Relaxed surfaces of Zr3Ga3Cu (Cmcm)

Miller indices refer to the conventional cell with roughly a = 3.7 Å, b = 10.2 Å, c = 13.2 Å. A slab's termination, or an adsorbate's site, needn't be the most stable one. Unless it was free, the lattice is the bulk crystal's, which may come from another functional.

A (001) slab (2 Cu, 6 Ga and 6 Zr atoms), relaxed in RPBE with the first 7 atoms held:
14
Lattice="3.7743 0 0 1.8871 5.1726 0 0 0 27.1041" pbc="T T F"
Ga 3.774 2.774 10.855
Zr 1.887 5.157 10.855
Zr 1.887 2.066 12.884
Ga 3.774 4.311 12.895
Cu 0 0 14.209
Ga 1.887 0.862 15.523
Zr 3.774 3.106 15.535
Cu 3.774 0.243 7.976
Ga 3.774 4.124 8.666
Zr 1.887 1.991 8.981
Zr 3.774 0.042 17.576
Ga 1.887 2.388 17.552
Zr 3.774 3.15 19.428
Ga 1.887 0.91 19.713

A (001) slab (2 Cu, 6 Ga and 6 Zr atoms), relaxed in RPBE with the first 9 atoms held:
14
Lattice="3.7743 0 0 1.8871 5.1726 0 0 0 27.1041" pbc="T T F"
Ga 1.887 0.91 6.141
Zr 3.774 3.15 6.426
Zr 3.774 0.042 8.278
Ga 1.887 2.388 8.302
Ga 1.887 0.862 10.331
Zr 3.774 3.106 10.319
Cu 0 0 11.645
Zr 1.887 2.066 12.97
Ga 3.774 4.311 12.959
Ga 3.774 2.8 14.961
Zr 1.887 5.136 15.037
Zr 1.887 1.981 16.833
Ga 3.774 4.088 17.216
Cu 3.774 0.247 17.864

A (001) slab with CO added as an adsorbate (1 C, 4 Cu, 12 Ga, 1 O and 12 Zr atoms), relaxed in RPBE with the first 20 atoms held:
30
Lattice="1.8871 5.1726 0 -7.5485 0 0 0 0 27.1041" pbc="T T F"
Cu -3.774 0.243 6.726
Cu 0 0.243 6.726
Ga -3.774 4.124 7.416
Ga 0 4.124 7.416
Zr -5.661 1.991 7.731
Zr -1.887 1.991 7.731
Ga -3.774 2.774 9.605
Ga 0 2.774 9.605
Zr -5.661 5.157 9.605
Zr -1.887 5.157 9.605
Zr -5.661 2.066 11.634
Zr -1.887 2.066 11.634
Ga -3.774 4.311 11.645
Ga 0 4.311 11.645
Cu -3.774 0 12.959
Cu 0 0 12.959
Ga -5.661 0.862 14.273
Ga -1.887 0.862 14.273
Zr -3.774 3.106 14.285
Zr 0 3.106 14.285
Zr -7.512 0.004 16.312
Zr -3.807 0.033 16.314
Ga -1.901 2.318 16.281
Ga -5.648 2.383 16.365
Zr -3.603 3.21 18.278
Zr -0.175 3.196 18.268
Ga -1.763 0.838 18.445
C -1.895 4.909 18.516
Ga -5.75 1.001 18.563
O -1.894 4.011 19.541

A (001) slab with CO added as an adsorbate (1 C, 4 Cu, 12 Ga, 1 O and 12 Zr atoms), relaxed in RPBE with the first 20 atoms held:
30
Lattice="1.8871 5.1726 0 -7.5485 0 0 0 0 27.1041" pbc="T T F"
Cu -3.774 0.243 6.726
Cu 0 0.243 6.726
Ga -3.774 4.124 7.416
Ga 0 4.124 7.416
Zr -5.661 1.991 7.731
Zr -1.887 1.991 7.731
Ga -3.774 2.774 9.605
Ga 0 2.774 9.605
Zr -5.661 5.157 9.605
Zr -1.887 5.157 9.605
Zr -5.661 2.066 11.634
Zr -1.887 2.066 11.634
Ga -3.774 4.311 11.645
Ga 0 4.311 11.645
Cu -3.774 0 12.959
Cu 0 0 12.959
Ga -5.661 0.862 14.273
Ga -1.887 0.862 14.273
Zr -3.774 3.106 14.285
Zr 0 3.106 14.285
Zr -3.721 0.034 16.315
Zr -0.037 0.006 16.32
Ga -5.683 2.342 16.279
Ga -1.861 2.419 16.34
Ga -5.646 0.666 18.334
Zr -3.933 3.001 18.319
Ga -1.883 0.934 18.438
Zr 0.171 3.105 18.388
C -5.493 3.417 19.723
O 1.002 3.652 20.356
